Relaxed structures: amorphous In82Ga10Ge8 oxide

A learned potential made each cell by melting and quenching, and DFT then relaxed it at 0 K.

A cell of the glass, with its volume free (Ga4Ge3In32O60), relaxed in r2SCAN+rVV10:
99
Lattice="10.8714 0 0 0 10.8714 0 0 0 10.8714" pbc="T T T"
O 6.941 7.568 0.017
In 5.618 0.191 0.115
In 4.545 7.625 0.111
O 9.683 7.716 0.072
O 0.795 1.767 0.255
In 7.297 2.898 0.329
O 10.77 4.308 0.283
O 1.936 9.039 0.259
Ge 8.222 8.74 0.388
Ge 1.537 10.858 0.374
O 9.125 2.024 0.88
In 2.945 2.409 0.903
O 4.777 9.429 1.053
In 9.977 5.914 1.277
O 3.27 6.666 1.432
Ge 10.669 2.741 1.562
In 4.755 5.087 1.739
O 2.424 0.414 1.917
O 8.16 9.4 1.999
O 6.031 0.706 2.103
O 6.768 3.944 2.085
In 1.92 8.126 2.131
O 1.447 3.18 2.255
O 4.051 3.311 2.415
O 0.741 6.426 2.586
O 9.874 4.05 2.69
O 8.88 6.753 2.784
O 10.688 1.35 2.881
O 5.54 6.616 2.87
In 9.559 10.559 2.888
In 4.908 10.018 3.034
O 0.281 9.173 3.05
Ga 8.168 3.792 3.304
In 5.599 2.288 3.357
In 1.359 4.658 3.658
In 1.77 1.232 3.755
O 3.205 8.775 3.765
O 7.705 2.145 3.96
In 7.221 6.971 3.96
In 10.373 7.509 4.118
O 4.036 0.744 4.178
O 6.204 8.96 4.32
O 3.167 5.268 4.448
In 4.176 7.011 4.406
O 7.863 4.959 4.75
O 1.99 2.918 4.958
O 9.06 10.435 5.018
O 0.254 5.71 5.176
O 5.274 3.013 5.358
O 8.589 7.784 5.418
Ga 7.443 9.557 5.535
O 10.282 2.649 5.624
O 1.22 0.27 5.658
O 5.794 6.531 5.698
In 2.431 9.34 5.737
In 8.534 1.578 5.801
O 0.613 8.241 5.824
In 9.604 4.552 5.911
In 4.749 0.996 6.143
In 3.451 3.964 6.061
O 6.787 0.466 6.244
In 6.391 4.622 6.432
O 3.237 7.371 6.389
O 4.211 9.894 6.67
In 1.077 2.265 6.816
In 10.566 9.946 6.759
In 1.365 6.494 6.927
O 7.967 3.39 6.996
O 1.725 4.384 7.314
In 5.189 7.794 7.342
O 7.045 8.953 7.31
O 3.193 1.816 7.4
In 8.499 7.284 7.514
O 9.357 0.533 7.679
O 4.77 4.284 7.694
O 9.543 5.434 7.795
O 6.748 6.297 8.134
O 1.515 9.64 8.052
O 9.773 8.658 8.222
In 7.341 0.006 8.329
O 10.617 2.914 8.624
Ga 8.836 3.747 8.636
In 3.425 10.255 8.641
O 5.333 0.522 8.851
In 4.34 2.739 9.004
O 1.173 6.565 9.009
O 4.38 8.433 9.116
O 7.944 2.05 9.334
In 1.111 4.485 9.438
In 0.449 8.445 9.622
In 9.882 1.23 9.823
Ga 6.838 5.956 9.949
O 2.86 3.655 10.139
O 8.083 4.624 10.17
O 2.944 0.598 10.263
O 7.658 10.193 10.319
O 10.774 10.373 10.549
O 5.2 5.565 10.632
O 5.281 2.35 10.842

A cell of the glass, with its volume free (Ga4Ge3In32O60), relaxed in r2SCAN+rVV10:
99
Lattice="10.8875 0 0 0 10.8875 0 0 0 10.8875" pbc="T T T"
In 5.012 4.927 0.007
In 9.623 2.483 0.284
O 8.153 4.091 0.7
In 0.962 4.874 0.67
O 4.883 9.254 0.951
O 6.32 0.782 1.109
In 8.325 10.567 1.146
O 4.801 6.704 1.157
In 6.6 7.835 1.326
O 10.486 6.288 1.393
O 2.138 8.112 1.529
O 5.226 3.675 1.616
In 1.032 9.889 1.565
O 9.916 9.378 1.844
O 2.371 2.462 1.921
O 10.56 3.532 1.996
O 8.772 1.558 2.106
O 2.393 5.449 2.056
In 6.806 2.527 2.275
In 9.078 5.124 2.438
In 5.239 10.545 2.645
O 3.081 10.653 2.64
O 7.262 9.466 2.665
O 0.634 0.685 2.84
O 7.766 6.788 2.773
In 3.7 7.273 2.808
In 3.627 3.943 2.917
Ga 10.3 2.019 3.05
In 0.769 6.905 3.053
Ge 2.377 1.226 3.329
O 7.662 3.993 3.613
In 9.058 8.797 3.677
O 6.337 1.085 3.815
O 4.815 5.638 3.916
O 4.964 8.701 3.857
O 3.88 2.082 3.986
O 10.372 5.586 4.176
O 0.207 8.588 4.266
O 2.425 7.123 4.44
In 6.755 6.199 4.512
O 2.472 4.226 4.738
O 10.091 2.44 4.831
O 1.679 1.304 5.052
Ga 7.239 0.493 5.23
O 8.926 10.484 5.202
In 0.515 4.201 5.32
O 8.29 7.747 5.363
In 8.251 3.471 5.556
Ge 4.946 8.879 5.604
In 3.656 5.77 5.68
In 10.802 0.552 5.936
In 3.168 2.531 5.976
In 1.418 8.245 6.019
O 6.372 9.88 6.077
O 7.333 5.213 6.214
O 5.318 7.237 6.214
O 3.406 9.377 6.201
O 7.499 1.816 6.48
O 9.843 4.356 6.711
Ga 8.085 9.106 6.657
In 9.04 6.289 6.906
O 4.272 4.112 7.059
O 2.426 6.592 7.121
O 1.546 3.594 7.224
O 1.036 10.109 7.208
O 3.963 1.206 7.282
O 10.746 7.432 7.298
O 10.393 1.427 7.825
O 7.619 7.694 7.907
O 8.871 10.07 7.981
In 3.18 10.299 8.126
In 8.286 1.195 8.4
In 10.728 3.463 8.393
In 2.77 4.944 8.439
In 5.681 7.182 8.369
In 4.971 2.524 8.576
Ga 0.815 7.422 8.926
O 4.868 9.025 8.966
O 6.388 1.13 9.058
O 9.149 5.724 9.11
In 10.776 10.427 9.101
O 2.173 8.683 9.229
O 8.79 3.177 9.256
O 6.261 4.174 9.339
O 4.176 6.285 9.455
O 1.23 5.758 9.643
In 8.644 7.771 9.764
O 3.753 0.596 9.868
O 3.535 3.522 9.927
Ge 7.876 4.714 9.896
O 10.521 8.488 9.934
O 9.213 0.618 10.328
O 0.634 3.119 10.343
In 5.647 10.545 10.281
O 7.032 6.391 10.456
O 1.068 0.205 10.738
In 3.545 8.07 10.657
O 7.411 9.148 10.715
In 2.403 1.834 10.816

A cell of the glass, with its volume free (Ga4Ge3In32O60), relaxed in r2SCAN+rVV10:
99
Lattice="10.9052 0 0 0 10.9052 0 0 0 10.9052" pbc="T T T"
O 5.147 10.609 0.04
O 4.045 7.126 0.236
O 10.797 0.237 0.361
O 6.037 4.953 0.439
O 6.849 7.601 0.464
In 3.985 4.879 0.607
In 9.732 5.181 0.628
In 0.444 2.161 1.116
O 4.582 2.72 1.05
In 6.752 3.11 1.177
O 1.359 8.256 1.196
In 8.448 8.698 1.167
O 7.726 10.758 1.289
O 9.906 7.148 1.358
O 2.257 5.312 1.62
In 1.871 10.221 1.592
O 2.274 1.343 1.87
In 5.784 10.023 1.917
O 10.891 4.042 2.048
O 8.123 4.859 2.126
In 3.067 7.277 2.104
In 6.607 6.378 2.191
O 3.837 9.226 2.529
O 7.869 2.138 2.633
O 9.654 9.677 2.562
Ga 8.845 0.453 2.79
O 4.678 6.039 2.849
O 6.951 8.463 2.902
O 10.425 1.504 3.01
In 3.708 2.137 3.108
In 10.836 8.085 3.124
Ga 1.314 4.853 3.178
O 5.23 0.479 3.399
In 9.321 3.552 3.496
O 1.347 9.667 3.536
O 5.368 3.242 3.639
O 1.607 6.785 3.767
O 2.574 3.81 4.157
In 0.734 0.414 4.54
O 10.83 4.69 4.532
O 8.108 0.233 4.552
In 6.564 1.757 4.608
In 4.521 4.888 4.615
In 4.031 9.952 4.577
O 9.399 7.919 4.748
O 2.852 0.867 4.804
In 7.572 9.046 4.858
O 7.863 3.451 4.981
O 6.391 5.99 5.371
O 5.534 8.782 5.441
Ga 2.053 7.01 5.574
O 10.791 1.874 5.72
O 2.549 8.823 5.892
In 0.897 3.63 5.979
Ge 7.076 4.532 6.128
O 3.567 6.108 6.061
O 5.404 0.738 6.21
O 10.839 10.116 6.155
Ga 10.291 8.385 6.301
O 5.499 3.658 6.372
In 9.328 0.672 6.644
O 0.566 6.931 6.635
In 3.542 1.501 6.724
In 5.262 7.319 6.898
O 8.066 9.835 6.853
O 2.561 3.27 7.142
O 7.89 2.071 7.315
O 8.186 4.861 7.401
Ge 2.354 9.261 7.608
O 2.376 0.113 7.728
O 9.262 7.822 7.75
O 10.784 4.024 7.818
In 9.946 5.934 8.05
In 6.342 1.002 8.11
In 4.269 4.128 8.058
O 3.851 8.535 8.201
O 5.439 5.746 8.277
O 6.628 7.993 8.516
Ge 8.064 9.019 8.478
O 9.96 1.004 8.689
O 4.596 1.985 8.714
O 0.96 9.017 8.676
In 8.874 3.217 8.83
O 7.299 10.492 9.232
In 0.912 0.308 9.342
In 1.197 4.006 9.457
O 3.121 4.597 9.678
O 8.584 5.325 9.789
O 0.292 6.001 9.824
In 6.731 6.246 9.777
O 9.221 9.031 10.032
O 1.805 2.096 10.144
In 4.257 8.895 10.204
O 7.589 2.281 10.289
In 8.774 0.488 10.44
In 0.222 7.967 10.408
O 10.311 3.33 10.508
O 2.603 10.345 10.495
In 3.749 1.333 10.61

A cell of the glass, with its volume free (Ga4Ge3In32O60), relaxed in r2SCAN+rVV10:
99
Lattice="10.8972 0 0 0 10.8972 0 0 0 10.8972" pbc="T T T"
O 7.973 6.333 0.01
In 10.568 2.59 0.221
In 3.754 3.904 0.152
In 1.236 6.084 0.271
In 1.047 9.635 0.691
Ga 6.675 5.254 0.808
O 9.774 9.291 0.861
O 5.456 6.684 0.992
O 7.174 8.976 0.973
O 1.821 7.802 1.241
O 6.725 1.21 1.339
O 9.889 1.027 1.372
O 10.387 5.753 1.576
In 9.192 7.448 1.584
In 3.848 0.104 1.742
O 3.911 2.356 1.67
O 2.851 5.113 1.768
O 4.595 9.036 1.974
In 8.232 10.727 1.953
O 0.745 2.987 2.064
In 3.614 7.098 2.099
O 7.1 4.324 2.364
O 1.747 10.601 2.397
Ge 6.26 8.403 2.473
In 5.835 2.57 2.699
O 7.593 7.13 2.846
In 2.757 3.502 3.125
In 10.5 4.486 3.138
In 0.133 1.077 3.178
O 10.386 8.021 3.426
O 6.921 9.757 3.425
O 4.657 0.714 3.585
O 5.268 7.335 3.698
O 8.958 0.422 3.94
In 6.461 5.626 3.871
In 1.429 9.049 3.927
O 4.776 4.028 4.046
O 2.621 7.384 3.988
O 2.036 1.884 4.323
O 9.929 2.839 4.291
O 6.817 2.176 4.506
O 1.341 4.489 4.463
O 9.48 5.555 4.772
O 0.412 10.56 4.787
Ge 9.879 7.274 4.924
In 6.195 0.039 4.967
Ga 3.359 0.791 4.994
Ga 8.535 1.86 5.182
O 3.053 9.887 5.151
In 4.32 8.298 5.337
In 2.116 6.026 5.555
In 0.603 2.828 5.732
O 8.613 8.193 5.699
In 9.529 10.154 5.774
O 6.933 5.431 5.857
O 0.499 7.436 5.871
In 5.732 3.441 5.991
O 4.716 1.367 6.156
O 4.006 6.519 6.244
O 7.725 0.304 6.385
Ga 8.79 4.785 6.434
O 5.925 9.153 6.391
O 10.155 1.274 6.544
O 7.927 3.097 6.656
In 7.141 7.368 7.123
O 1.946 2.219 7.15
O 10.389 3.96 7.208
O 4.476 3.951 7.535
O 10.565 9.523 7.535
O 1.742 5.687 7.617
O 8.77 6.103 7.729
In 0.926 0.403 7.991
In 0.766 7.695 8.026
In 3.91 1.965 8.117
In 6.633 10.527 8.143
O 3.004 10.862 8.092
In 9.168 2.214 8.187
In 3.937 5.962 8.252
In 1.35 3.801 8.571
O 5.847 6.68 8.631
O 2.732 8.142 8.709
O 7.756 8.755 8.763
O 5.765 1.396 8.862
O 0.116 1.975 9.188
O 8.313 0.564 9.327
Ge 3.453 9.647 9.284
O 5.195 9.48 9.391
In 9.346 5.459 9.602
In 9.476 9.601 9.576
O 2.772 2.712 9.719
O 0.545 10.181 9.743
O 10.677 7.192 9.799
O 8.663 3.357 10.014
O 2.986 5.56 10.047
O 0.24 4.471 10.233
In 6.344 7.894 10.246
In 6.955 2.105 10.38
O 5.83 3.873 10.82
O 3.011 10.321 10.856

A cell of the glass, with its volume free (Ga4Ge3In32O60), relaxed in r2SCAN+rVV10:
99
Lattice="10.9585 0 0 0 10.9585 0 0 0 10.9585" pbc="T T T"
O 4.45 0.782 0.146
O 5.967 8.871 0.058
O 7.618 0.393 0.175
In 4.065 9.712 0.192
O 10.879 7.391 0.35
In 3.391 4.42 0.702
In 1.017 10.501 0.733
O 3.007 6.399 0.822
O 2.241 8.879 0.846
O 10.797 4.463 0.858
O 6.229 6.324 1.021
O 8.705 8.463 0.995
In 6.126 1.442 1.288
O 4.876 3.314 1.635
In 0.341 2.508 1.696
In 6.799 4.448 1.693
In 8.925 10.547 1.704
In 6.596 8.195 1.977
O 1.716 0.917 2.096
Ga 10.15 7.892 2.165
O 4.517 9.019 2.348
O 2.103 3.724 2.397
Ge 10.31 5.075 2.414
O 8.599 5.439 2.413
In 2.83 7.703 2.515
O 10.935 9.579 2.464
O 10.017 1.071 2.7
O 7.395 2.527 2.717
O 7.236 10.076 2.817
In 3.331 2.129 2.925
O 0.299 6.483 2.95
O 5.039 1.001 3.059
O 10.61 3.683 3.468
O 8.996 7.885 3.696
O 6.139 4.927 3.781
O 3.197 6.271 3.953
O 6.418 7.563 4.037
In 4.271 10.307 4.111
In 0.85 10.852 4.079
In 9.071 2.097 4.228
O 2.435 9.067 4.212
In 6.008 2.894 4.302
In 1.939 4.676 4.301
In 7.92 5.983 4.387
O 2.701 0.868 4.65
O 3.818 3.536 4.678
In 7.315 9.388 4.806
In 5.037 6.287 5.034
O 7.881 3.334 5.323
In 10.256 7.713 5.302
O 8.022 0.364 5.496
O 10.685 1.401 5.484
O 9.681 5.64 5.55
O 0.032 9.619 5.555
O 5.376 1.56 5.713
O 5.417 9.69 5.718
Ga 2.376 8.192 5.865
O 1.308 3.947 6.114
O 1.067 6.949 6.057
In 3.513 2.232 6.272
O 6.937 5.961 6.38
O 3.915 7.309 6.443
O 8.524 8.554 6.427
In 9.552 10.614 6.74
Ga 0.53 2.3 6.883
In 8.419 4.352 7.005
In 6.561 0.983 7.223
O 2.526 9.56 7.214
In 0.232 5.463 7.252
In 4.673 8.871 7.618
O 2.131 1.838 7.697
Ga 7.906 7.239 7.673
O 0.091 0.284 8.006
O 10.387 3.398 7.964
O 4.738 2.327 8.238
O 7.515 2.866 8.211
O 9.138 5.917 8.194
O 8.238 0.292 8.37
Ge 1.314 10.077 8.405
O 6.3 7.722 8.489
O 5.524 10.558 8.495
O 1.201 5.573 9.096
O 8.698 8.467 9.143
O 0.537 8.604 9.083
In 5.929 3.613 9.307
In 3.275 1.598 9.523
O 3.701 8.168 9.541
In 7.15 9.815 9.602
In 8.642 1.809 9.843
O 2.192 10.756 9.821
In 0.422 3.821 9.869
O 4.607 4.993 9.89
In 5.307 6.924 10.203
In 1.844 7.244 10.225
Ge 9.93 8.545 10.354
O 2.227 3.023 10.622
O 10.487 2.082 10.686
O 10.157 10.283 10.78
O 7.142 3.116 10.935

A cell of the glass, with its volume free (Ga4Ge3In32O60), relaxed in r2SCAN+rVV10:
99
Lattice="10.8857 0 0 0 10.8857 0 0 0 10.8857" pbc="T T T"
O 9.222 2.193 0.04
O 6.031 2.209 0.327
Ga 10.638 5.89 0.533
In 7.599 6.571 0.787
O 3.261 0.76 0.975
O 3.53 6.305 0.956
O 9.507 7.296 1.043
In 7.801 1.085 1.093
Ga 10.46 3.204 1.084
O 3.761 3.278 1.344
O 6.282 8.043 1.286
O 5.984 10.76 1.321
Ge 4.858 1.351 1.41
O 8.886 4.522 1.351
In 5.023 4.944 1.377
O 0.726 4.718 1.578
O 0.983 8.258 1.588
In 2.168 10.012 1.59
O 8.68 10.769 2.537
O 6.763 5.433 2.577
In 7.079 9.386 2.617
O 3.492 8.908 2.721
O 7.586 2.527 2.819
O 10.449 2.656 2.839
In 2.757 6.974 2.783
Ge 8.04 4.219 3.045
O 4.949 1.826 3.113
In 10.52 8.362 3.198
O 0.638 10.362 3.229
Ga 0.306 4.577 3.415
O 4.071 5.315 3.457
In 3.501 3.246 3.64
O 8.573 8.242 3.686
In 9.892 0.929 3.831
O 0.892 6.473 3.813
O 9.441 4.919 4.019
O 5.857 7.814 4.118
O 1.57 3.509 4.247
O 6.4 10.465 4.347
In 4.534 9.435 4.427
O 3.333 0.274 4.739
In 6.439 1.841 4.655
In 5.727 5.844 4.746
O 7.112 4.199 4.859
In 1.63 10.11 5.124
O 8.396 1.451 5.304
O 2.804 8.178 5.251
In 7.395 8.662 5.369
O 4.455 2.987 5.505
O 0.02 8.802 5.583
O 0.16 0.751 5.74
In 1.1 6.949 5.958
In 0.814 2.858 6.086
In 8.7 5.048 6.11
O 7.534 6.841 6.318
O 5.453 9.088 6.538
In 3.766 1.145 6.577
O 1.572 4.929 6.575
O 4.713 5.987 6.631
O 5.868 1.131 6.926
O 9.926 3.513 6.873
O 10.195 6.333 7.028
O 8.121 9.816 7.039
In 8.763 1.853 7.244
In 3.511 4.263 7.172
In 3.815 7.978 7.169
In 10.273 10.058 7.198
O 2.351 2.432 7.309
O 2.842 10.195 7.386
Ga 6.378 10.323 7.538
O 2.027 7.26 7.928
In 8.631 7.347 8.115
O 7.938 5.159 8.236
O 10.325 0.932 8.425
O 5.031 3.897 8.543
In 0.599 5.425 8.474
In 5.962 5.774 8.583
O 10.131 8.663 8.662
O 7.654 2.283 8.849
In 5.655 1.966 9.093
O 4.667 7.349 9.077
O 5.767 10.527 9.242
O 3.641 1.594 9.344
O 2.438 4.773 9.35
In 2.849 10.606 9.419
O 7.293 7.56 9.664
In 8.22 3.944 9.973
O 10.193 4.691 10.009
In 2.791 6.959 10.026
Ge 10.476 0.885 10.216
O 0.704 6.902 10.194
In 5.544 8.846 10.446
O 0.982 10.506 10.433
In 2.641 3.038 10.457
O 3.351 9.034 10.644
O 6.469 5.071 10.682
In 10.545 8.774 10.692
O 0.76 2.199 10.836
O 9.315 10.545 10.823
